Relaxed point defects in Ag2GeO3 (P212121)

Each is one defect in a periodic cell, named by the atoms that it adds and removes. Nearby atoms may have rearranged, and its site needn't be the most stable one. Unless it was free, the lattice is the bulk crystal's, which may come from another functional.

One Ag vacancy (Ag31Ge16O48), relaxed in r2SCAN:
95
Lattice="9.3091 6.9853 0 9.3091 -6.9853 0 0 -6.9853 -10.5686" pbc="T T T"
O 7.65 -9.867 -10.151
O 12.359 -9.846 -10.206
O 7.654 -2.894 -10.173
O 12.31 -2.89 -10.129
O 17.303 -5.777 -9.952
O 3.35 -5.748 -9.962
Ge 6.872 -11.387 -9.881
Ge 11.531 -11.337 -9.898
O 8.021 -5.78 -9.928
O 12.664 -5.783 -9.936
Ge 6.872 -4.404 -9.895
Ge 11.521 -4.404 -9.887
Ag 6.549 -7.883 -9.26
Ag 11.217 -7.895 -9.245
Ag 15.875 -7.873 -9.248
Ag 11.188 -0.838 -9.212
O 10.737 -11.355 -8.357
O 6.06 -4.482 -8.343
O 10.708 -4.471 -8.335
O 15.362 -4.46 -8.335
Ag 9.224 -9.753 -8.153
Ag 4.559 -2.76 -8.154
Ag 13.853 -2.727 -8.167
Ag 9.243 -2.772 -8.125
Ag 9.4 -6.264 -7.677
Ag 4.727 -6.232 -7.713
Ag 14.054 -6.248 -7.69
O 7.843 -1.177 -7.56
O 7.904 -8.003 -7.526
O 12.546 -7.982 -7.502
O 12.541 -0.935 -7.481
Ag 2.7 -4.41 -6.623
Ag 7.408 -4.394 -6.601
Ag 12.053 -4.379 -6.593
Ag 16.733 -4.428 -6.606
Ge 7.092 -7.908 -5.975
Ge 11.738 -7.903 -5.95
Ge 7.092 -0.969 -6.015
O 10.595 -9.274 -5.89
O 5.92 -2.33 -5.886
O 15.25 -2.289 -5.933
O 10.618 -2.236 -5.885
Ge 11.759 -0.857 -5.915
O 6.305 0.554 -5.768
O 6.307 -6.388 -5.725
O 10.944 -6.387 -5.709
O 11.083 0.672 -5.533
O 3.915 -4.095 -4.86
O 8.648 -4.08 -4.872
O 13.299 -4.105 -4.863
O 8.62 2.891 -4.842
O 8.264 -8.189 -4.66
O 8.252 -1.204 -4.672
Ge 9.408 -9.565 -4.59
Ge 4.733 -2.596 -4.594
Ge 9.419 -2.555 -4.605
Ge 14.092 -2.59 -4.612
O 3.609 -1.201 -4.643
O 12.956 -1.221 -4.632
Ag 5.067 -6.085 -3.986
Ag 9.734 -6.076 -3.961
Ag 5.106 0.883 -4.003
Ag 9.721 0.882 -3.933
O 14.922 -2.503 -3.071
O 0.911 -2.488 -3.041
O 5.543 -2.53 -3.042
O 10.214 -2.488 -3.045
Ag 7.068 -4.231 -2.879
Ag 11.726 -4.215 -2.888
Ag 7.082 2.749 -2.878
Ag 11.712 2.747 -2.889
Ag 6.876 -0.762 -2.403
Ag 2.23 -0.711 -2.376
Ag 11.555 -0.736 -2.394
Ag 16.211 -0.705 -2.399
O 3.758 1 -2.259
O 8.407 -5.974 -2.224
O 8.374 0.967 -2.214
O 13.056 0.984 -2.224
Ag 13.577 -2.586 -1.357
Ag 4.207 -2.595 -1.306
Ag 8.875 -2.594 -1.314
Ag 8.888 4.408 -1.312
Ge 9.201 -6.042 -0.654
Ge 4.534 0.927 -0.691
Ge 9.197 0.909 -0.669
Ge 13.859 0.928 -0.67
O 10.343 -4.661 -0.632
O 5.7 2.283 -0.638
O 10.342 2.285 -0.626
O 14.983 2.315 -0.616
O 0.697 -0.568 -0.423
O 5.319 -0.59 -0.426
O 9.995 -0.599 -0.411
O 14.67 -0.575 -0.411
